Relaxed crystal structures

V3W3B8 (Pmm2), relaxed in r2SCAN:
{"group": "Pmm2", "cell": {"a": 3.032, "b": 3.098, "c": 13.535}, "sites": [["V", "1a", 0, 0, 0], ["V", "1b", 0, 0.5, 0.3127], ["V", "1c", 0.5, 0, 0.8184], ["W", "1a", 0, 0, 0.6319], ["W", "1d", 0.5, 0.5, 0.1245], ["W", "1d", 0.5, 0.5, 0.5002], ["B", "1a", 0, 0, 0.1787], ["B", "1a", 0, 0, 0.445], ["B", "1b", 0, 0.5, 0.7564], ["B", "1b", 0, 0.5, 0.8831], ["B", "1c", 0.5, 0, 0.2491], ["B", "1c", 0.5, 0, 0.3756], ["B", "1d", 0.5, 0.5, 0.687], ["B", "1d", 0.5, 0.5, 0.951]]}

Ho3FeB7 (Cmcm), relaxed in r2SCAN:
{"group": "Cmcm", "cell": {"a": 3.393, "b": 15.595, "c": 9.251}, "sites": [["Ho", "4c", 0, 0.2432, 0.25], ["Ho", "8f", 0, 0.1048, 0.5601], ["Fe", "4c", 0, 0.0542, 0.25], ["B", "4c", 0, 0.4591, 0.25], ["B", "8f", 0, 0.2726, 0.5329], ["B", "8f", 0, 0.37, 0.6532], ["B", "8f", 0, 0.4784, 0.5992]]}

Y2Co2NiB6 (Cmmm), relaxed in r2SCAN:
{"group": "Cmmm", "cell": {"a": 7.673, "b": 8.591, "c": 3.462}, "sites": [["Y", "4i", 0, 0.2218, 0], ["Co", "4g", 0.2779, 0, 0], ["Ni", "2c", 0.5, 0, 0.5], ["B", "4h", 0.113, 0, 0.5], ["B", "8q", 0.2327, 0.353, 0.5]]}
